Relaxed crystal structures

Cs2SnGeCl6 (Fm-3m), relaxed in HSEsol:
{"group": "Fm-3m", "cell": {"a": 10.728}, "sites": [["Cs", "8c", 0.25, 0.25, 0.25], ["Ge", "4a", 0, 0, 0], ["Sn", "4b", 0.5, 0.5, 0.5], ["Cl", "24e", 0.2432, 0, 0]]}

Cs2SnGeCl6 (R3m), relaxed in HSEsol:
{"group": "R3m", "cell": {"a": 7.85, "c": 18.43}, "sites": [["Cs", "3a", 0, 0, 0.253], ["Cs", "3a", 0, 0, 0.7532], ["Ge", "3a", 0, 0, 0.0093], ["Sn", "3a", 0, 0, 0.5051], ["Cl", "9b", 0.1542, -0.1542, 0.5843], ["Cl", "9b", -0.1873, 0.1873, 0.4145]]}

Cs2AgRhCl6 (Fm-3m), relaxed in HSEsol:
{"group": "Fm-3m", "cell": {"a": 10.064}, "sites": [["Cs", "8c", 0.25, 0.25, 0.25], ["Ag", "4a", 0, 0, 0], ["Rh", "4b", 0.5, 0.5, 0.5], ["Cl", "24e", 0.2674, 0, 0]]}

Cs2CuInCl6 (Fm-3m), relaxed in HSEsol:
{"group": "Fm-3m", "cell": {"a": 10.123}, "sites": [["Cs", "8c", 0.25, 0.25, 0.25], ["Cu", "4a", 0, 0, 0], ["In", "4b", 0.5, 0.5, 0.5], ["Cl", "24e", 0.2507, 0, 0]]}

Cs2CuInCl6 (Fm-3m), relaxed in HSE06:
{"group": "Fm-3m", "cell": {"a": 10.326}, "sites": [["Cs", "8c", 0.25, 0.25, 0.25], ["Cu", "4a", 0, 0, 0], ["In", "4b", 0.5, 0.5, 0.5], ["Cl", "24e", 0.2532, 0, 0]]}

CsInCl3 (Fm-3m), relaxed in HSEsol:
{"group": "Fm-3m", "cell": {"a": 10.909}, "sites": [["Cs", "8c", 0.25, 0.25, 0.25], ["In", "4a", 0, 0, 0], ["In", "4b", 0.5, 0.5, 0.5], ["Cl", "24e", 0.2699, 0, 0]]}

Cs2CuGaCl6 (Fm-3m), relaxed in HSEsol:
{"group": "Fm-3m", "cell": {"a": 9.905}, "sites": [["Cs", "8c", 0.25, 0.25, 0.25], ["Cu", "4a", 0, 0, 0], ["Ga", "4b", 0.5, 0.5, 0.5], ["Cl", "24e", 0.2592, 0, 0]]}

Cs2CuInCl6 (I4/mmm), relaxed in HSEsol:
{"group": "I4/mmm", "cell": {"a": 7.482, "c": 9.691}, "sites": [["Cs", "4d", 0, 0.5, 0.25], ["Cu", "2a", 0, 0, 0], ["In", "2b", 0, 0, 0.5], ["Cl", "4e", 0, 0, 0.2293], ["Cl", "8h", 0.2663, 0.2663, 0]]}
